Relaxed structures from a DFT study of interstitial H in amorphous InGaZnO4 of low density (5.53 g/cm³)

They can include metastable forms and reference structures, such as a clean host or a free molecule. Learned potentials proposed many of the starting structures, and made any amorphous part.

A periodic cell (24 Ga, 1 H, 24 In, 96 O and 24 Zn atoms, charge -1), relaxed in r2SCAN:
169
Lattice="13.2654 0 0 0 13.2654 0 0 0 13.2654" pbc="T T T"
In 12.96 12.18 0.011
In 7.689 1.752 0.155
O 11.395 3.079 0.259
O 3.002 5.733 0.327
Ga 2.757 1.513 0.395
Zn 10.451 9.511 0.708
O 6.939 8.673 0.766
Zn 13.117 2.28 0.857
O 5.667 4.145 0.946
O 8.755 10.796 0.928
O 3.758 8.509 0.993
O 6.32 0.374 1.138
In 5.277 9.891 1.133
Ga 2.341 11.607 1.064
O 4.177 11.741 1.088
O 1.852 0.14 1.276
Zn 10.125 5.954 1.298
In 10.113 12.383 1.44
O 8.129 5.801 1.456
Zn 3.834 4.23 1.679
O 9.707 7.844 1.721
O 3.241 2.459 1.867
O 8.286 2.764 1.896
Ga 7.246 4.297 1.899
O 12.195 12.524 1.931
Zn 10.382 2.966 2.019
Ga 7.79 7.577 1.993
Zn 3.397 7.075 2.181
O 1.345 10.564 2.206
O 11.099 10.008 2.506
O 10.87 4.739 2.623
Ga 5.506 12.989 2.617
O 0.13 2.155 2.733
Zn 7.957 10.697 2.695
O 10.373 1.18 2.796
O 6 11.087 3.002
O 3.948 5.511 3.089
Zn 12.687 10.905 3.079
In 2.163 1.264 3.304
O 6.434 7.217 3.314
Ga 10.183 8.708 3.402
O 9.021 12.179 3.353
O 8.329 8.976 3.523
Ga 1.909 9.564 3.63
O 4.002 0.113 3.664
In 12.321 0.555 3.675
O 6.745 4.377 3.733
O 2.542 7.876 3.767
In 8.546 0.952 3.878
H 3.233 11.585 3.941
Ga 5.512 5.78 3.981
O 6.51 0.546 4.069
O 11.379 7.45 4.091
O 3.434 10.633 4.084
Ga 11.131 5.612 4.184
O 1.06 13.141 4.426
Zn 0.075 3.199 4.527
O 1.981 2.891 4.611
O 0.37 9.847 4.604
Ga 5.252 10.71 4.705
O 11.952 12.03 4.738
O 9.388 5.692 4.905
Zn 7.207 8.136 4.858
O 9.034 2.721 5.039
Ga 8.126 4.304 4.954
Zn 10.095 11.693 4.969
Ga 5.025 0.481 5.23
O 12.512 4.866 5.184
O 12.026 1.912 5.32
O 10.32 9.773 5.389
In 2.942 6.931 5.583
O 5.776 9.243 5.579
O 4.898 6.147 5.661
In 12.152 8.597 5.686
O 9.409 0.167 5.881
In 0.457 11.694 5.887
O 5.016 12.037 5.969
Ga 10.407 1.816 6.05
O 4.517 1.89 6.266
In 2.938 3.335 6.343
O 0.424 7.346 6.328
O 2.064 5.226 6.411
O 7.432 4.852 6.572
Ga 0.246 5.555 6.589
O 7.963 7.741 6.635
Ga 9.246 6.386 6.653
O 10.7 7.525 7.146
O 2.993 8.293 7.127
In 3.294 10.997 7.117
O 12.901 9.923 7.245
Zn 5.798 5.629 7.344
In 9.651 9.316 7.346
O 7.135 1.922 7.46
Zn 8.495 0.462 7.617
O 1.46 2.522 7.576
Zn 1.117 8.707 7.587
In 6.308 8.937 7.609
O 9.9 4.984 7.651
O 9.982 2.043 7.845
Ga 5.427 2.434 7.84
O 7.89 10.278 7.773
O 4.523 4.11 7.893
O 13.021 12.496 7.852
In 8.417 3.53 7.977
O 13.09 5.026 8.345
O 2.878 12.717 8.259
In 1.131 0.653 8.44
O 4.685 9.935 8.538
O 5.574 7.156 8.611
Ga 12.358 10.949 8.701
O 10.551 10.514 8.949
Ga 0.73 3.528 8.979
In 3.531 7.958 9.148
In 11.069 5.592 9.199
O 7.994 12.972 9.297
O 4.921 1.639 9.378
Zn 8.37 10.98 9.443
Zn 11.043 2.202 9.521
O 7.262 4.176 9.476
O 1.444 8.527 9.47
O 13.036 2.035 9.611
Zn 3.82 4.68 9.64
Zn 6.31 0.467 9.852
O 2.209 3.517 10.086
Ga 3.16 12.466 10.061
O 11.773 7.236 10.279
O 2.043 0.619 10.449
O 10.958 3.92 10.426
O 2.828 6.253 10.436
O 9.22 6.237 10.471
Zn 6.308 7.446 10.54
O 7.084 9.272 10.497
O 12.898 10.667 10.47
In 0.566 7.008 10.649
In 5.142 10.279 10.627
O 2.887 10.717 10.552
O 4.959 12.392 10.565
O 10.246 0.957 10.736
Zn 3.637 2.069 10.733
Ga 8.023 4.913 10.934
O 4.508 8.316 11.065
Zn 10.877 10.484 11.148
Ga 1.283 10.032 11.179
O 8.974 11.353 11.233
Ga 8.823 13.199 11.208
Zn 0.614 1.577 11.351
O 4.311 3.933 11.488
O 0.287 5.171 11.577
O 6.566 5.936 11.639
Ga 10.378 7.191 11.573
O 7.103 0.579 11.725
In 2.191 4.508 12.047
Zn 11.771 4.483 12.146
O 1.323 8.388 12.1
O 9.912 8.883 12.088
O 7.559 3.582 12.28
O 3.997 1.094 12.421
Zn 10.87 1.558 12.44
Ga 5.836 4.402 12.396
In 7.937 9.855 12.444
In 3.204 7.525 12.471
O 5.97 10.793 12.582
O 12.708 0.85 12.673
O 1.42 11.251 12.73
In 5.379 12.826 12.694
O 1.467 2.65 12.861
O 10.931 6.063 12.869
O 11.249 11.126 12.983
O 9.376 0.473 13.216

A periodic cell (24 Ga, 1 H, 24 In, 96 O and 24 Zn atoms, charge -1), relaxed in HSE06:
169
Lattice="13.2654 0 0 0 13.2654 0 0 0 13.2654" pbc="T T T"
In 12.935 12.188 0.012
In 7.682 1.747 0.155
O 11.408 3.076 0.27
O 2.982 5.756 0.322
Ga 2.756 1.503 0.396
Zn 10.457 9.522 0.698
O 6.945 8.714 0.786
Zn 13.128 2.28 0.852
O 5.662 4.164 0.95
O 8.766 10.81 0.923
O 3.772 8.487 0.981
O 4.151 11.701 1.043
O 6.303 0.383 1.136
In 5.258 9.888 1.108
Ga 2.323 11.597 1.052
O 1.86 0.132 1.279
Zn 10.121 5.967 1.297
O 8.119 5.822 1.426
In 10.1 12.395 1.446
Zn 3.853 4.203 1.719
O 9.698 7.853 1.718
O 3.225 2.447 1.867
O 8.287 2.791 1.854
Ga 7.253 4.315 1.88
O 12.17 12.531 1.923
Zn 10.369 2.968 2.018
Ga 7.788 7.588 1.985
Zn 3.335 7.045 2.153
O 1.345 10.548 2.203
O 11.118 9.993 2.498
O 10.848 4.75 2.628
Ga 5.55 13.013 2.644
O 0.133 2.135 2.731
Zn 7.956 10.695 2.687
O 10.364 1.186 2.82
O 5.997 11.112 2.998
O 3.963 5.515 3.085
Zn 12.694 10.905 3.073
In 2.165 1.243 3.303
O 6.463 7.224 3.318
Ga 10.193 8.703 3.382
O 9.024 12.18 3.354
O 8.351 8.991 3.529
Ga 1.904 9.551 3.628
O 4.032 0.137 3.66
In 12.324 0.552 3.674
O 6.77 4.403 3.718
O 2.521 7.857 3.763
In 8.571 0.934 3.924
H 3.224 11.566 3.925
Ga 5.527 5.796 3.967
O 6.535 0.569 4.088
O 11.367 7.453 4.103
O 3.436 10.623 4.064
Ga 11.134 5.613 4.185
O 1.065 13.124 4.412
Zn 0.083 3.188 4.513
O 1.988 2.856 4.614
O 0.374 9.841 4.606
Ga 5.243 10.725 4.696
O 11.971 12.034 4.728
O 9.407 5.673 4.94
Zn 7.22 8.161 4.857
O 9.035 2.722 5.049
Ga 8.128 4.306 4.96
Zn 10.116 11.694 4.963
Ga 5.032 0.496 5.235
O 12.519 4.859 5.164
O 12.028 1.905 5.314
O 10.332 9.793 5.412
O 4.898 6.159 5.639
In 2.946 6.914 5.569
O 5.792 9.274 5.575
In 12.146 8.602 5.691
O 9.425 0.176 5.894
In 0.472 11.682 5.875
O 5.013 12.051 5.956
Ga 10.416 1.827 6.054
O 4.528 1.905 6.269
In 2.933 3.321 6.336
O 0.389 7.332 6.336
O 2.057 5.208 6.36
O 7.409 4.823 6.567
Ga 0.245 5.543 6.574
O 7.951 7.731 6.633
Ga 9.266 6.417 6.66
O 10.693 7.566 7.134
O 2.982 8.226 7.136
In 3.281 11.019 7.113
O 12.916 9.921 7.236
Zn 5.784 5.638 7.325
In 9.65 9.338 7.344
O 7.132 1.935 7.469
Zn 8.493 0.494 7.627
O 1.492 2.497 7.583
Zn 1.114 8.679 7.586
In 6.29 8.937 7.598
O 9.87 5.029 7.698
O 9.986 2.076 7.841
Ga 5.427 2.449 7.85
O 7.882 10.243 7.797
O 13.052 12.486 7.836
O 4.513 4.116 7.896
In 8.411 3.547 7.966
O 13.081 4.98 8.313
O 2.898 12.722 8.269
In 1.151 0.636 8.438
O 4.672 9.93 8.536
O 5.572 7.169 8.603
Ga 12.368 10.945 8.683
O 10.559 10.53 8.926
Ga 0.729 3.501 8.961
In 3.521 7.958 9.147
In 11.082 5.55 9.232
O 7.993 12.979 9.3
O 4.927 1.649 9.383
Zn 8.367 10.997 9.44
Zn 11.054 2.183 9.524
O 7.282 4.136 9.491
O 1.441 8.515 9.473
O 13.049 2 9.585
Zn 3.791 4.679 9.643
Zn 6.305 0.468 9.871
O 2.182 3.524 10.096
Ga 3.17 12.464 10.065
O 11.774 7.204 10.28
O 2.053 0.614 10.443
O 11.046 3.895 10.446
O 2.828 6.263 10.434
O 12.898 10.663 10.449
O 9.238 6.182 10.518
Zn 6.285 7.452 10.538
O 7.068 9.274 10.528
In 5.137 10.273 10.626
O 2.88 10.728 10.57
O 4.962 12.38 10.572
O 10.226 0.971 10.749
Zn 3.639 2.068 10.741
In 0.562 7.03 10.671
Ga 7.996 4.901 10.947
O 4.486 8.324 11.059
Zn 10.876 10.483 11.138
Ga 1.274 10.049 11.18
O 8.973 11.358 11.231
Ga 8.817 13.2 11.209
Zn 0.624 1.571 11.34
O 4.284 3.929 11.503
O 0.31 5.221 11.627
O 6.537 5.923 11.622
Ga 10.381 7.184 11.58
O 7.104 0.564 11.742
In 2.187 4.514 12.057
O 1.323 8.408 12.098
O 9.905 8.879 12.077
Zn 11.796 4.503 12.179
O 7.523 3.571 12.285
O 3.993 1.075 12.426
Ga 5.812 4.401 12.4
In 7.937 9.871 12.445
Zn 10.873 1.556 12.451
In 3.191 7.535 12.463
O 5.973 10.797 12.577
O 12.714 0.847 12.661
O 1.379 11.255 12.735
In 5.37 12.813 12.705
O 1.477 2.647 12.857
O 10.96 6.089 12.887
O 11.249 11.128 12.97
O 9.374 0.483 13.233

A periodic cell (24 Ga, 24 In, 96 O and 24 Zn atoms), relaxed in r2SCAN:
168
Lattice="13.2654 0 0 0 13.2654 0 0 0 13.2654" pbc="T T T"
In 7.642 1.743 0.112
O 11.372 3.051 0.222
O 2.98 5.675 0.295
Ga 2.754 1.583 0.434
Zn 10.504 9.562 0.641
O 6.831 8.669 0.744
Zn 13.119 2.244 0.783
O 5.589 4.057 0.937
O 3.723 8.549 1.011
O 8.794 10.75 0.984
O 6.269 0.386 1.076
In 5.21 9.953 1.162
Ga 2.33 11.732 1.239
O 4.178 11.851 1.178
O 8.011 5.672 1.27
Zn 10.024 5.906 1.284
O 1.838 0.244 1.364
In 10.077 12.464 1.382
Zn 3.77 4.337 1.696
Ga 7.613 7.392 1.796
O 9.456 7.767 1.782
O 12.193 12.489 1.764
O 3.176 2.56 1.894
O 8.217 2.699 1.917
Ga 7.148 4.209 1.903
Zn 10.368 2.991 1.966
Zn 3.339 7.269 2.329
O 11.322 9.724 2.361
O 1.489 10.687 2.468
Ga 5.373 13.003 2.535
O 10.343 1.183 2.645
O 10.771 4.758 2.649
O 0.097 2.191 2.683
Zn 7.935 10.71 2.737
Zn 12.721 10.901 2.952
O 5.922 11.046 3.01
O 4.02 5.676 3.053
O 6.557 7.343 3.332
Ga 10.182 8.621 3.259
O 8.971 12.257 3.276
In 2.119 1.297 3.359
In 12.252 0.602 3.524
O 3.951 0.185 3.671
In 8.473 1.018 3.728
O 6.737 4.494 3.718
O 2.471 8.012 3.884
O 8.65 9.373 3.933
O 6.461 0.551 3.96
Ga 5.554 5.929 4.003
Ga 1.993 9.788 3.976
Ga 11.078 5.604 4.223
O 11.277 7.465 4.205
O 11.753 12.06 4.431
Zn 0.012 3.19 4.536
O 0.902 0.004 4.579
O 1.93 2.981 4.597
O 0.311 9.997 4.727
Ga 5.235 10.767 4.732
O 8.983 2.703 4.948
Zn 7.371 8.297 4.853
Zn 9.929 11.688 4.949
Ga 8.074 4.288 4.991
O 9.367 5.648 5.006
O 3.368 10.525 4.97
Ga 5.03 0.519 5.179
O 11.922 1.917 5.227
O 12.507 4.903 5.183
O 5.91 9.353 5.644
O 4.911 6.289 5.679
In 2.973 7.091 5.663
In 12.14 8.692 5.707
In 13.253 11.846 5.844
O 9.335 0.163 5.861
O 10.601 10.128 5.889
Ga 10.319 1.805 5.997
O 5.19 12.128 6.024
O 4.528 1.962 6.182
In 2.958 3.443 6.284
O 2.091 5.359 6.434
O 0.39 7.42 6.36
O 7.198 4.497 6.566
Ga 0.249 5.61 6.571
O 7.766 7.455 6.593
Ga 9.311 6.486 6.692
In 3.708 10.782 7.074
O 10.716 7.598 7.23
O 2.99 8.578 7.171
Zn 5.828 5.624 7.336
O 13.08 10.092 7.361
O 1.506 2.554 7.507
Zn 8.47 0.395 7.594
In 6.423 8.77 7.619
O 7.086 1.816 7.707
O 9.778 5.05 7.726
Zn 1.055 8.683 7.685
In 9.958 9.474 7.711
O 9.945 2.068 7.802
Ga 5.382 2.462 7.785
O 12.902 12.652 7.805
O 4.474 4.131 7.863
O 8.029 10.036 7.943
In 8.361 3.502 8.038
O 2.652 12.254 8.089
In 1.173 0.666 8.273
O 13.065 5.02 8.301
O 4.88 9.893 8.583
O 5.503 7.1 8.658
Ga 0.715 3.521 8.916
Ga 12.617 11.092 8.862
O 4.75 1.561 9.235
In 11.053 5.563 9.232
In 3.519 7.929 9.207
O 10.855 10.589 9.223
O 7.929 12.877 9.26
O 13.047 2.005 9.508
Zn 11.06 2.171 9.454
O 7.194 4.257 9.485
O 1.455 8.446 9.504
Zn 3.8 4.659 9.622
Zn 7.979 10.912 9.58
Zn 6.265 0.521 9.714
Ga 3.151 12.358 9.899
O 2.163 3.493 10.063
O 2.071 0.547 10.222
O 11.743 7.237 10.305
O 10.999 3.875 10.425
O 2.83 6.218 10.454
O 9.21 6.21 10.534
O 4.946 12.379 10.454
Zn 6.25 7.413 10.587
O 7.043 9.249 10.596
O 2.975 10.667 10.614
O 13.26 11 10.578
O 10.191 0.945 10.653
Zn 3.612 2.04 10.686
In 0.536 7.022 10.719
In 5.12 10.261 10.708
Ga 7.968 4.927 10.967
O 4.484 8.292 11.113
Zn 10.667 10.549 11.134
Ga 8.745 13.217 11.128
Zn 0.675 1.546 11.228
O 8.796 11.362 11.271
O 4.295 3.879 11.444
Ga 1.404 10.079 11.36
O 7.032 0.637 11.626
O 0.265 5.189 11.612
Ga 10.359 7.183 11.612
O 6.519 5.933 11.712
In 2.171 4.483 12.011
O 9.851 8.866 12.142
Zn 11.76 4.486 12.16
O 1.347 8.393 12.152
Zn 10.849 1.562 12.345
O 7.517 3.563 12.267
O 3.881 1.062 12.383
Ga 5.784 4.363 12.399
O 12.711 0.857 12.534
In 3.21 7.473 12.528
In 7.888 9.852 12.532
O 5.921 10.846 12.628
In 5.341 12.881 12.607
O 1.451 2.616 12.793
O 10.935 6.077 12.92
O 1.48 11.236 12.916
O 11.195 11.152 12.86
O 9.326 0.484 13.125
In 12.934 12.166 13.056
